Relaxed structures: P-4m2 Ga2AsP(112) [zincblende (110)] on Fd-3m Ge(110)

1 cell of Ga2AsP(112) on 2 of Ge(110), with [1-10] along [001]; the film is strained by +2.3% and +2.0% in the plane and −1.0% along its normal. The learned potential PET-MAD placed the film on the substrate, for up to three pairs of terminations. DFT then relaxed up to 6 Å on each side of the interface, with the rest of the substrate held and the rest of the film rigid, and the same atoms of each slab alone.

The interface (12 As, 24 Ga, 44 Ge, 4 H and 12 P atoms), relaxed in r2SCAN+rVV10:
96
Lattice="0 5.658 0 -8.0016 0 0 0 0 60.48" pbc="T T F"
H -6 5.136 7.847
H -1.999 5.136 7.847
H -7.991 1.942 7.851
H -3.99 1.942 7.851
Ge -7.998 2.852 9.093
Ge -3.997 2.852 9.093
Ge -5.997 4.229 9.093
Ge -1.997 4.229 9.093
Ge -5.998 0.001 11.065
Ge -1.997 0.001 11.065
Ge -7.998 1.418 11.064
Ge -3.997 1.418 11.064
Ge -8 2.829 13.067
Ge -3.999 2.829 13.067
Ge -5.999 4.246 13.067
Ge -1.998 4.246 13.067
Ge -6.001 0 15.067
Ge -2 0 15.067
Ge -4.001 1.415 15.067
Ge 0 1.415 15.067
Ge -4.001 2.829 17.068
Ge 0 2.829 17.068
Ge -6.001 4.244 17.068
Ge -2 4.244 17.068
Ge -6.001 0 19.068
Ge -2 0 19.068
Ge -4.001 1.415 19.068
Ge 0 1.415 19.068
Ge -4.001 2.829 21.069
Ge 0 2.829 21.069
Ge -6.001 4.244 21.069
Ge -2 4.244 21.069
Ge -6.001 0 23.069
Ge -2 0 23.069
Ge -4.001 1.415 23.069
Ge 0 1.415 23.069
Ge -4.003 2.834 25.076
Ge -0.003 2.826 25.075
Ge -6.006 4.244 25.061
Ge -2 4.247 25.067
Ge -2.008 0 27.065
Ge -4.008 1.41 27.076
Ge 0 1.418 27.086
Ge -6.002 5.647 27.061
Ge -0.009 2.92 29.038
Ge -4.003 2.855 29.067
Ge -5.985 4.313 29.106
Ge -2.027 4.308 29.098
Ga -2.056 0.12 31.044
Ga -5.959 0.187 31.011
As -0.026 1.544 31.062
P -3.989 1.566 31.064
Ga -3.971 3.044 32.952
Ga -0.053 3.031 33.014
As -6.016 4.419 32.995
P -2.009 4.425 33.004
Ga -1.979 0.205 34.9
As -4.019 1.585 34.917
P -0.011 1.592 34.924
Ga -6.052 0.189 34.967
Ga -7.986 3.027 36.833
Ga -4.047 3.012 36.904
P -6.012 4.415 36.873
As -2.018 4.417 36.865
Ga -5.996 0.198 38.775
Ga -2.057 0.183 38.846
P -4.022 1.586 38.815
As -0.028 1.588 38.807
Ga -4.006 3.027 40.717
As -6.04 4.417 40.749
Ga -0.067 3.012 40.788
P -2.032 4.415 40.757
Ga -6.078 0.183 42.73
Ga -2.016 0.198 42.659
As -4.05 1.588 42.691
P -0.042 1.586 42.699
Ga -0.026 3.027 44.601
P -6.053 4.415 44.641
As -2.059 4.417 44.633
Ga -4.088 3.012 44.672
Ga -6.037 0.198 46.543
Ga -2.098 0.183 46.614
P -4.063 1.586 46.583
As -0.069 1.588 46.576
Ga -4.035 3.024 48.484
Ga -0.098 3.045 48.524
As -6.062 4.444 48.524
P -2.071 4.434 48.537
P -0.075 1.583 50.433
Ga -6.113 0.205 50.543
Ga -2.021 0.172 50.512
As -4.06 1.571 50.472
Ga -0.054 3.373 51.951
Ga -4.098 3.455 51.983
P -6.105 4.546 52.526
As -2.042 4.588 52.652

The strained slab of P-4m2 Ga2AsP(112) [zincblende (110)] alone (12 As, 24 Ga and 12 P atoms), relaxed in r2SCAN+rVV10:
48
Lattice="0 5.658 0 -8.0016 0 0 0 0 35.84" pbc="T T F"
As -0.045 1.775 6.993
P -3.982 1.737 7.118
Ga -5.992 0.647 7.66
Ga -2.035 0.563 7.692
Ga -0.056 3.017 9.131
Ga -3.968 3.054 9.1
As -6.022 4.419 9.17
P -2.005 4.429 9.207
Ga -1.986 0.234 11.115
As -4.026 1.627 11.115
P -0.013 1.624 11.108
Ga -6.053 0.207 11.163
Ga -7.995 3.043 13.028
Ga -4.056 3.028 13.099
P -6.021 4.43 13.068
As -2.027 4.433 13.06
Ga -6.005 0.214 14.97
Ga -2.066 0.199 15.041
P -4.031 1.601 15.009
As -0.037 1.604 15.002
Ga -4.015 3.043 16.912
As -6.049 4.433 16.945
Ga -0.075 3.028 16.983
P -2.041 4.43 16.952
Ga -6.087 0.199 18.925
Ga -2.025 0.214 18.854
As -4.058 1.604 18.887
P -0.051 1.601 18.894
Ga -0.035 3.043 20.796
P -6.062 4.43 20.836
As -2.068 4.433 20.828
Ga -4.097 3.028 20.867
Ga -6.046 0.214 22.738
Ga -2.107 0.199 22.809
P -4.072 1.601 22.778
As -0.078 1.604 22.77
Ga -4.044 3.039 24.679
Ga -0.106 3.06 24.719
P -2.08 4.45 24.732
As -6.071 4.46 24.719
P -0.084 1.599 26.628
Ga -6.122 0.221 26.738
Ga -2.029 0.188 26.707
As -4.069 1.586 26.667
Ga -0.063 3.388 28.146
Ga -4.107 3.471 28.178
P -6.114 4.562 28.721
As -2.051 4.603 28.847
